Relaxed crystal structures

ScTaC (Pmmn), relaxed in r2SCAN:
{"group": "Pmmn", "origin": 2, "cell": {"a": 3.251, "b": 4.359, "c": 6.547}, "sites": [["Sc", "2a", 0.25, 0.25, 0.1376], ["Ta", "2a", 0.25, 0.25, 0.6014], ["C", "2b", 0.25, 0.75, 0.6253]]}

ScTaC (R-3m), relaxed in r2SCAN:
{"group": "R-3m", "cell": {"a": 3.19, "c": 31.318}, "sites": [["Sc", "6c", 0, 0, 0.1195], ["Ta", "6c", 0, 0, 0.3741], ["C", "6c", 0, 0, 0.2556]]}

Ta2V2CN (Cm), relaxed in r2SCAN:
{"group": "Cm", "cell": {"a": 10.7, "b": 3.007, "c": 5.206, "beta": 119.13}, "sites": [["Ta", "2a", 0.1374, 0, 0.804], ["Ta", "2a", 0.6365, 0, 0.3019], ["V", "2a", 0.8844, 0, 0.2173], ["V", "2a", 0.3847, 0, 0.7148], ["C", "2a", -0.0014, 0, -0.0029], ["N", "2a", 0.5, 0, 0.4993]]}
